Relaxed structures: P6/mmm CoSn(0001) on Fm-3m Au(111)

4 cells of CoSn(0001) on 13 of Au(111), with [2-1-10] along [3-41]; the film is strained by +0.2% and +0.2% in the plane and +0.0% along its normal. The learned potential PET-MAD placed the film on the substrate, for up to three pairs of terminations. DFT then relaxed up to 6 Å on each side of the interface, with the rest of the substrate held and the rest of the film rigid, and the same atoms of each slab alone.

The interface (65 Au, 36 Co and 36 Sn atoms), relaxed in r2SCAN+rVV10:
137
Lattice="-2.9074 10.0714 0 -7.2684 -7.5535 0 0 0 35.84" pbc="T T F"
Au -7.267 -5.878 6.741
Au -5.813 -3.36 6.741
Au -7.267 -0.842 6.741
Au -4.359 -0.842 6.741
Au -1.452 -0.842 6.741
Au -8.721 1.676 6.741
Au -5.813 1.676 6.741
Au -2.906 1.676 6.741
Au -7.267 4.194 6.741
Au -4.359 4.194 6.741
Au -1.452 4.194 6.741
Au -5.813 6.711 6.741
Au -2.906 6.711 6.741
Au -5.814 -5.04 9.169
Au -7.268 -2.522 9.169
Au -4.361 -2.522 9.169
Au -8.722 -0.004 9.169
Au -5.814 -0.004 9.169
Au -2.907 -0.004 9.169
Au -7.268 2.514 9.169
Au -4.361 2.514 9.169
Au -1.454 2.514 9.169
Au -5.814 5.032 9.169
Au -2.907 5.032 9.169
Au -4.361 7.549 9.169
Au -2.907 10.067 9.169
Au -7.268 -4.196 11.54
Au -4.361 -4.196 11.54
Au -8.722 -1.679 11.54
Au -5.815 -1.679 11.54
Au -2.907 -1.679 11.54
Au -7.268 0.839 11.54
Au -4.361 0.839 11.54
Au -1.454 0.839 11.54
Au -8.722 3.357 11.54
Au -5.815 3.357 11.54
Au -2.907 3.357 11.54
Au -4.361 5.875 11.54
Au -2.907 8.393 11.54
Au -7.278 -5.933 13.879
Au -5.852 -3.311 13.879
Au -7.266 -0.861 13.944
Au -4.388 -0.855 13.898
Au -1.424 -0.828 13.944
Au -8.66 1.672 13.942
Au -5.8 1.711 13.899
Au -2.873 1.653 13.892
Au -7.198 4.214 13.871
Au -4.373 4.211 13.949
Au -1.481 4.157 13.94
Au -2.897 6.715 13.872
Au -5.816 6.765 13.942
Au -5.798 -5.04 16.047
Au -8.636 -0.271 16.283
Au -3.092 -0.205 16.276
Au -5.861 0.259 16.279
Au -4.082 2.44 16.274
Au -3.152 5.106 16.281
Au -4.137 7.746 16.279
Au -4.929 -2.344 16.442
Au -1.316 1.908 16.445
Au -6.798 2.926 16.442
Au -7.698 -2.947 16.474
Au -9.57 2.344 16.474
Au -5.933 5.625 16.472
Co -4.684 -0.682 18.59
Co -2.872 1.286 18.591
Co -5.485 1.872 18.59
Sn -3.618 3.762 18.647
Co -1.757 5.66 18.586
Co -4.365 6.241 18.586
Co -2.556 8.205 18.587
Sn -5.8 -5.054 18.73
Co -3.954 -3.202 18.704
Co -6.468 -2.52 18.701
Sn -2.168 -1.273 18.652
Sn -7.249 -0.016 18.652
Co -0.39 0.662 18.703
Co -8.029 2.488 18.706
Co -1.059 3.18 18.702
Co -6.181 4.332 18.696
Sn -4.347 0.823 20.646
Sn -2.892 6.7 20.646
Sn -7.963 -2.915 20.708
Sn -5.03 -2.109 20.715
Sn -1.465 1.698 20.715
Sn -9.477 2.078 20.709
Sn -6.545 2.882 20.715
Sn -5.776 5.824 20.707
Sn -5.8 -5.053 22.771
Co -3.972 -3.172 22.792
Co -6.519 -2.529 22.792
Sn -2.165 -1.276 22.772
Co -4.697 -0.64 22.772
Sn -7.254 -0.017 22.772
Co -0.357 0.619 22.792
Co -2.904 1.252 22.773
Co -5.437 1.859 22.773
Co -7.991 2.495 22.793
Co -1.075 3.143 22.791
Sn -3.62 3.76 22.772
Co -6.163 4.379 22.789
Co -1.803 5.658 22.771
Co -4.338 6.27 22.77
Co -2.54 8.161 22.771
Sn -7.98 -2.955 24.869
Sn -5.072 -2.115 24.867
Sn -4.346 0.821 24.869
Sn -1.438 1.662 24.867
Sn -9.434 2.08 24.869
Sn -6.526 2.921 24.867
Sn -5.8 5.857 24.869
Sn -2.892 6.698 24.867
Co -3.986 -3.166 26.947
Co -6.528 -2.532 26.945
Co -4.712 -0.647 26.947
Co -0.352 0.611 26.947
Co -2.894 1.245 26.945
Co -5.44 1.87 26.947
Co -7.982 2.504 26.945
Co -1.078 3.13 26.947
Co -6.166 4.389 26.947
Co -1.806 5.646 26.947
Co -4.348 6.281 26.945
Co -2.532 8.166 26.947
Sn -5.803 -5.053 26.982
Sn -2.169 -1.276 26.982
Sn -7.257 -0.017 26.982
Sn -3.623 3.759 26.982
Sn -7.98 -2.954 29.08
Sn -5.074 -2.114 29.082
Sn -4.346 0.823 29.08
Sn -1.44 1.662 29.082
Sn -9.434 2.082 29.08
Sn -6.527 2.921 29.082
Sn -5.8 5.859 29.08
Sn -2.893 6.698 29.082

The strained slab of P6/mmm CoSn(0001) alone (36 Co and 36 Sn atoms), relaxed in r2SCAN+rVV10:
72
Lattice="-2.9074 10.0714 0 -7.2684 -7.5535 0 0 0 24" pbc="T T F"
Sn -5.806 -5.054 6.601
Sn -2.172 -1.277 6.601
Sn -7.26 -0.018 6.601
Sn -3.626 3.759 6.601
Co -3.981 -3.174 6.942
Co -6.523 -2.534 6.942
Co -4.715 -0.651 6.936
Co -0.346 0.602 6.942
Co -2.889 1.244 6.942
Co -5.434 1.861 6.941
Co -7.978 2.501 6.942
Co -1.081 3.125 6.936
Co -6.169 4.384 6.935
Co -1.799 5.637 6.941
Co -4.344 6.278 6.941
Co -2.535 8.16 6.935
Sn -7.977 -2.962 8.95
Sn -4.343 0.816 8.95
Sn -5.797 5.851 8.95
Sn -5.069 -2.121 8.951
Sn -1.435 1.655 8.951
Sn -9.431 2.073 8.95
Sn -6.524 2.914 8.95
Sn -2.889 6.69 8.95
Sn -5.796 -5.059 11.015
Co -3.979 -3.171 11.037
Co -6.524 -2.54 11.037
Sn -2.162 -1.282 11.015
Co -4.706 -0.652 11.036
Sn -7.25 -0.023 11.015
Co -0.345 0.606 11.037
Co -2.89 1.236 11.037
Co -5.433 1.865 11.037
Co -7.978 2.494 11.037
Co -1.071 3.124 11.036
Sn -3.616 3.754 11.015
Co -6.16 4.383 11.036
Co -1.798 5.641 11.037
Co -4.343 6.271 11.037
Co -2.526 8.16 11.036
Sn -7.977 -2.961 13.123
Sn -5.069 -2.121 13.122
Sn -4.343 0.815 13.123
Sn -1.435 1.656 13.122
Sn -9.431 2.074 13.123
Sn -6.523 2.915 13.122
Sn -5.796 5.851 13.123
Sn -2.889 6.692 13.122
Sn -5.8 -5.059 15.237
Co -3.983 -3.172 15.202
Co -6.525 -2.538 15.2
Sn -2.166 -1.282 15.237
Co -4.709 -0.653 15.201
Sn -7.254 -0.023 15.237
Co -0.348 0.605 15.202
Co -2.89 1.239 15.2
Co -5.436 1.864 15.202
Co -7.978 2.498 15.2
Co -1.075 3.124 15.201
Sn -3.619 3.753 15.237
Co -6.163 4.383 15.201
Co -1.802 5.64 15.202
Co -4.344 6.275 15.2
Co -2.528 8.16 15.201
Sn -7.977 -2.96 17.335
Sn -5.07 -2.12 17.337
Sn -4.343 0.817 17.335
Sn -1.436 1.656 17.337
Sn -9.43 2.076 17.335
Sn -6.524 2.915 17.337
Sn -5.796 5.853 17.335
Sn -2.89 6.692 17.337

The interface (65 Au, 36 Co and 36 Sn atoms), relaxed in r2SCAN+rVV10:
137
Lattice="-2.9074 10.0714 0 -7.2684 -7.5535 0 0 0 35.84" pbc="T T F"
Au -7.267 -5.878 6.619
Au -5.813 -3.36 6.619
Au -7.267 -0.842 6.619
Au -4.359 -0.842 6.619
Au -1.452 -0.842 6.619
Au -8.721 1.676 6.619
Au -5.813 1.676 6.619
Au -2.906 1.676 6.619
Au -7.267 4.194 6.619
Au -4.359 4.194 6.619
Au -1.452 4.194 6.619
Au -5.813 6.711 6.619
Au -2.906 6.711 6.619
Au -5.814 -5.04 9.047
Au -7.268 -2.522 9.047
Au -4.361 -2.522 9.047
Au -8.722 -0.004 9.047
Au -5.814 -0.004 9.047
Au -2.907 -0.004 9.047
Au -7.268 2.514 9.047
Au -4.361 2.514 9.047
Au -1.454 2.514 9.047
Au -5.814 5.032 9.047
Au -2.907 5.032 9.047
Au -4.361 7.549 9.047
Au -2.907 10.067 9.047
Au -7.268 -4.196 11.418
Au -4.361 -4.196 11.418
Au -8.722 -1.679 11.418
Au -5.815 -1.679 11.418
Au -2.907 -1.679 11.418
Au -7.268 0.839 11.418
Au -4.361 0.839 11.418
Au -1.454 0.839 11.418
Au -8.722 3.357 11.418
Au -5.815 3.357 11.418
Au -2.907 3.357 11.418
Au -4.361 5.875 11.418
Au -2.907 8.393 11.418
Au -7.233 -5.875 13.747
Au -1.458 -0.847 13.73
Au -2.912 1.698 13.73
Au -5.804 -3.347 13.777
Au -7.279 -0.84 13.833
Au -4.389 -0.84 13.761
Au -8.7 1.664 13.79
Au -5.82 1.677 13.805
Au -7.244 4.185 13.812
Au -4.37 4.214 13.763
Au -1.427 4.219 13.759
Au -5.828 6.702 13.822
Au -2.902 6.723 13.787
Au -0.019 -0.006 16.109
Au -2.953 0.084 16.05
Au -1.389 2.51 16.058
Au -2.852 4.999 16.13
Au -5.775 -5.071 16.154
Au -4.396 -2.494 16.211
Au -5.836 0.082 16.211
Au -7.297 2.511 16.235
Au -4.36 2.566 16.157
Au -4.471 7.625 16.155
Au -7.258 -2.499 16.264
Au -8.818 -0.058 16.257
Au -5.772 5.107 16.287
Sn -6.32 -4.051 18.602
Sn -5.413 -1.196 18.591
Sn -2.52 -0.352 18.635
Sn -7.581 0.933 18.561
Sn -1.919 2.603 18.649
Sn -7.006 3.956 18.573
Sn -4.069 4.71 18.579
Sn -3.241 7.631 18.587
Sn -6.933 -7.033 20.644
Co -6.542 -0.1 20.645
Co -9.085 0.517 20.647
Sn -4.762 1.777 20.646
Co -7.301 2.419 20.638
Co -3.659 6.179 20.644
Co -5.155 -5.136 20.654
Co -7.695 -4.506 20.682
Sn -3.301 -3.261 20.655
Co -5.858 -2.623 20.663
Sn -8.394 -1.994 20.656
Co -1.444 -1.371 20.67
Co -4.007 -0.764 20.671
Co -2.215 1.136 20.692
Co -2.983 3.657 20.673
Co -5.51 4.309 20.651
Sn -6.221 -4.091 22.747
Sn -5.48 -1.16 22.744
Sn -7.65 0.944 22.736
Sn -6.951 3.881 22.737
Sn -4.046 4.723 22.742
Sn -3.283 7.642 22.74
Sn -2.567 -0.334 22.752
Sn -1.865 2.619 22.753
Sn -6.939 -7.034 24.835
Co -5.122 -5.146 24.835
Co -7.666 -4.517 24.835
Sn -3.304 -3.257 24.835
Co -5.848 -2.628 24.835
Sn -8.392 -1.999 24.835
Co -1.487 -1.369 24.835
Co -4.031 -0.74 24.835
Co -6.575 -0.11 24.835
Co -9.119 0.519 24.835
Co -2.214 1.149 24.835
Sn -4.758 1.778 24.835
Co -7.302 2.408 24.835
Co -2.941 3.666 24.835
Co -5.485 4.296 24.835
Co -3.668 6.184 24.835
Sn -6.211 -4.096 26.92
Sn -5.485 -1.159 26.92
Sn -2.577 -0.319 26.92
Sn -7.665 0.94 26.92
Sn -1.851 2.618 26.92
Sn -6.939 3.877 26.92
Sn -4.03 4.716 26.92
Sn -3.305 7.653 26.92
Co -5.117 -5.144 28.929
Co -7.668 -4.512 28.929
Co -5.854 -2.629 28.929
Co -1.483 -1.367 28.929
Co -4.034 -0.735 28.929
Co -6.571 -0.108 28.929
Co -9.122 0.524 28.929
Co -2.22 1.148 28.929
Co -7.308 2.407 28.929
Co -2.937 3.669 28.929
Co -5.488 4.301 28.929
Co -3.673 6.184 28.929
Sn -6.939 -7.028 29.215
Sn -3.305 -3.251 29.215
Sn -8.393 -1.992 29.215
Sn -4.759 1.785 29.215

The strained slab of P6/mmm CoSn(0001) alone (36 Co and 36 Sn atoms), relaxed in r2SCAN+rVV10:
72
Lattice="-2.9074 10.0714 0 -7.2684 -7.5535 0 0 0 24" pbc="T T F"
Sn -6.213 -4.098 6.661
Sn -5.485 -1.158 6.661
Sn -2.578 -0.321 6.661
Sn -7.666 0.938 6.661
Sn -1.851 2.619 6.661
Sn -6.939 3.878 6.661
Sn -4.032 4.715 6.661
Sn -3.305 7.654 6.661
Sn -6.939 -7.034 8.744
Sn -3.305 -3.257 8.744
Sn -8.393 -1.999 8.744
Sn -4.759 1.778 8.744
Co -5.122 -5.146 8.795
Co -7.666 -4.516 8.796
Co -5.849 -2.628 8.794
Co -1.488 -1.369 8.795
Co -4.032 -0.74 8.796
Co -6.576 -0.11 8.795
Co -9.12 0.519 8.796
Co -2.215 1.149 8.794
Co -7.303 2.408 8.794
Co -2.942 3.667 8.795
Co -5.486 4.296 8.796
Co -3.668 6.184 8.794
Sn -6.213 -4.098 10.866
Sn -5.485 -1.159 10.866
Sn -2.578 -0.321 10.866
Sn -7.666 0.938 10.866
Sn -1.851 2.618 10.866
Sn -6.939 3.877 10.866
Sn -4.032 4.715 10.866
Sn -3.305 7.653 10.866
Sn -6.939 -7.035 12.957
Co -5.122 -5.147 12.957
Co -7.666 -4.517 12.957
Sn -3.305 -3.258 12.957
Co -5.849 -2.629 12.957
Sn -8.393 -1.999 12.957
Co -1.488 -1.37 12.957
Co -4.032 -0.741 12.957
Co -6.576 -0.111 12.957
Co -9.12 0.518 12.957
Co -2.215 1.148 12.957
Sn -4.758 1.777 12.957
Co -7.303 2.407 12.957
Co -2.941 3.666 12.957
Co -5.485 4.295 12.957
Co -3.668 6.184 12.957
Sn -6.211 -4.097 15.041
Sn -5.486 -1.16 15.042
Sn -2.577 -0.32 15.041
Sn -7.665 0.939 15.041
Sn -1.851 2.617 15.042
Sn -6.939 3.876 15.042
Sn -4.031 4.716 15.041
Sn -3.305 7.653 15.042
Co -5.118 -5.145 17.051
Co -7.668 -4.513 17.051
Co -5.854 -2.63 17.051
Co -1.484 -1.368 17.051
Co -4.034 -0.736 17.051
Co -6.571 -0.109 17.051
Co -9.122 0.523 17.051
Co -2.22 1.147 17.051
Co -7.308 2.406 17.051
Co -2.937 3.668 17.051
Co -5.488 4.3 17.051
Co -3.674 6.183 17.051
Sn -6.939 -7.029 17.336
Sn -3.305 -3.252 17.336
Sn -8.393 -1.993 17.336
Sn -4.759 1.784 17.336

The interface (65 Au, 36 Co and 36 Sn atoms), relaxed in r2SCAN+rVV10:
137
Lattice="-2.9074 10.0714 0 -7.2684 -7.5535 0 0 0 38.4" pbc="T T F"
Au -7.267 -5.878 7.216
Au -5.813 -3.36 7.216
Au -7.267 -0.842 7.216
Au -4.359 -0.842 7.216
Au -1.452 -0.842 7.216
Au -8.721 1.676 7.216
Au -5.813 1.676 7.216
Au -2.906 1.676 7.216
Au -7.267 4.194 7.216
Au -4.359 4.194 7.216
Au -1.452 4.194 7.216
Au -5.813 6.711 7.216
Au -2.906 6.711 7.216
Au -5.814 -5.04 9.644
Au -7.268 -2.522 9.644
Au -4.361 -2.522 9.644
Au -8.722 -0.004 9.644
Au -5.814 -0.004 9.644
Au -2.907 -0.004 9.644
Au -7.268 2.514 9.644
Au -4.361 2.514 9.644
Au -1.454 2.514 9.644
Au -5.814 5.032 9.644
Au -2.907 5.032 9.644
Au -4.361 7.549 9.644
Au -2.907 10.067 9.644
Au -7.268 -4.196 12.015
Au -4.361 -4.196 12.015
Au -8.722 -1.679 12.015
Au -5.815 -1.679 12.015
Au -2.907 -1.679 12.015
Au -7.268 0.839 12.015
Au -4.361 0.839 12.015
Au -1.454 0.839 12.015
Au -8.722 3.357 12.015
Au -5.815 3.357 12.015
Au -2.907 3.357 12.015
Au -4.361 5.875 12.015
Au -2.907 8.393 12.015
Au -5.754 -3.407 14.344
Au -1.509 -0.87 14.344
Au -7.248 -5.855 14.366
Au -7.251 -0.825 14.399
Au -4.382 -0.83 14.414
Au -8.708 1.646 14.394
Au -5.821 1.674 14.407
Au -2.888 1.657 14.362
Au -7.275 4.154 14.41
Au -4.343 4.243 14.353
Au -1.469 4.194 14.359
Au -5.805 6.701 14.36
Au -2.873 6.725 14.42
Au -7.121 -2.656 16.594
Au -0.177 -0.047 16.599
Au -4.285 2.7 16.639
Au -4.349 -2.494 16.79
Au -1.444 2.515 16.805
Au -5.876 4.976 16.769
Au -4.33 7.533 16.788
Au -5.86 -0.039 16.922
Au -2.97 0.015 16.905
Au -7.227 2.459 16.884
Au -2.85 5.097 16.908
Au -5.818 -5.11 16.996
Au -8.708 0.049 16.976
Sn -8.175 -2.046 18.895
Sn -4.381 1.385 18.895
Sn -9.207 2.924 18.893
Sn -5.795 6.635 18.91
Sn -5.084 -1.373 20.642
Sn -1.444 2.415 20.563
Sn -2.904 7.465 20.647
Sn -6.515 3.674 20.652
Co -6.863 -3.282 20.815
Co -0.759 -0.111 20.813
Co -3.973 3.087 20.821
Co -6.15 -5.651 20.864
Co -4.441 -3.886 20.852
Co -2.492 -1.907 20.859
Co -7.612 -0.638 20.872
Co -3.168 0.451 20.862
Co -5.89 1.113 20.871
Co -8.27 1.728 20.871
Co -2.283 4.891 20.864
Co -4.662 5.486 20.854
Sn -5.817 -4.277 22.942
Sn -8.004 -2.209 22.867
Sn -2.139 -0.526 22.943
Sn -4.341 1.555 22.869
Sn -9.43 2.848 22.867
Sn -3.641 4.483 22.945
Sn -5.805 6.607 22.869
Sn -7.258 0.731 22.964
Co -6.167 -5.771 24.99
Co -4.35 -3.883 24.99
Co -6.894 -3.254 24.99
Co -2.533 -1.995 24.99
Sn -5.077 -1.365 24.99
Co -7.621 -0.736 24.99
Co -0.716 -0.106 24.99
Co -3.26 0.523 24.99
Co -5.803 1.153 24.99
Co -8.347 1.782 24.99
Sn -1.442 2.411 24.99
Co -3.986 3.041 24.99
Sn -6.53 3.67 24.99
Co -2.169 4.929 24.99
Co -4.713 5.559 24.99
Sn -2.896 7.447 24.99
Sn -7.985 -2.204 27.025
Sn -4.351 1.572 27.025
Sn -9.438 2.831 27.025
Sn -5.804 6.608 27.025
Sn -5.804 -4.301 27.119
Sn -2.17 -0.524 27.119
Sn -7.258 0.734 27.119
Sn -3.623 4.511 27.119
Co -6.186 -5.846 29.127
Co -4.275 -3.862 29.127
Co -6.948 -3.203 29.127
Co -2.552 -2.07 29.127
Co -7.64 -0.811 29.127
Co -0.641 -0.085 29.127
Co -3.313 0.574 29.127
Co -5.729 1.173 29.127
Co -8.401 1.833 29.127
Co -4.005 2.966 29.127
Co -2.095 4.95 29.127
Co -4.767 5.609 29.127
Sn -5.077 -1.365 29.339
Sn -1.442 2.412 29.339
Sn -6.53 3.67 29.339
Sn -2.896 7.447 29.339
Sn -5.801 -4.303 31.112
Sn -2.167 -0.526 31.112
Sn -7.255 0.733 31.112
Sn -3.621 4.509 31.112

The strained slab of P6/mmm CoSn(0001) alone (36 Co and 36 Sn atoms), relaxed in r2SCAN+rVV10:
72
Lattice="-2.9074 10.0714 0 -7.2684 -7.5535 0 0 0 25.6" pbc="T T F"
Sn -7.98 -2.218 6.693
Sn -4.347 1.559 6.693
Sn -9.434 2.817 6.693
Sn -5.8 6.594 6.693
Sn -5.072 -1.378 8.435
Sn -1.438 2.399 8.435
Sn -6.526 3.658 8.435
Sn -2.892 7.435 8.435
Co -6.14 -5.693 8.658
Co -4.434 -3.92 8.665
Co -6.823 -3.329 8.665
Co -2.506 -1.916 8.658
Co -7.593 -0.657 8.659
Co -0.799 -0.144 8.665
Co -3.189 0.448 8.664
Co -5.887 1.116 8.665
Co -8.277 1.707 8.665
Co -3.959 3.12 8.658
Co -2.253 4.892 8.664
Co -4.642 5.484 8.664
Sn -7.979 -2.215 10.671
Sn -4.345 1.562 10.671
Sn -9.433 2.821 10.671
Sn -5.799 6.597 10.671
Sn -5.8 -4.316 10.767
Sn -2.165 -0.539 10.767
Sn -7.253 0.72 10.767
Sn -3.619 4.497 10.767
Co -6.162 -5.783 12.801
Co -4.345 -3.895 12.801
Co -6.889 -3.265 12.801
Co -2.528 -2.006 12.801
Sn -5.072 -1.377 12.801
Co -7.616 -0.747 12.801
Co -0.711 -0.118 12.801
Co -3.255 0.512 12.801
Co -5.799 1.141 12.801
Co -8.343 1.771 12.801
Sn -1.438 2.4 12.801
Co -3.982 3.029 12.801
Sn -6.526 3.659 12.801
Co -2.165 4.918 12.801
Co -4.709 5.547 12.801
Sn -2.892 7.436 12.801
Sn -7.98 -2.216 14.836
Sn -4.346 1.561 14.836
Sn -9.434 2.82 14.836
Sn -5.8 6.597 14.836
Sn -5.799 -4.313 14.93
Sn -2.165 -0.536 14.93
Sn -7.253 0.723 14.93
Sn -3.619 4.5 14.93
Co -6.181 -5.858 16.938
Co -4.271 -3.874 16.938
Co -6.943 -3.214 16.938
Co -2.547 -2.081 16.938
Co -7.635 -0.822 16.938
Co -0.637 -0.097 16.938
Co -3.309 0.562 16.938
Co -5.725 1.162 16.938
Co -8.397 1.821 16.938
Co -4.001 2.955 16.938
Co -2.09 4.939 16.938
Co -4.763 5.598 16.938
Sn -5.072 -1.377 17.15
Sn -1.438 2.4 17.15
Sn -6.526 3.659 17.15
Sn -2.892 7.436 17.15
Sn -5.797 -4.314 18.923
Sn -2.163 -0.538 18.923
Sn -7.25 0.721 18.923
Sn -3.616 4.498 18.923
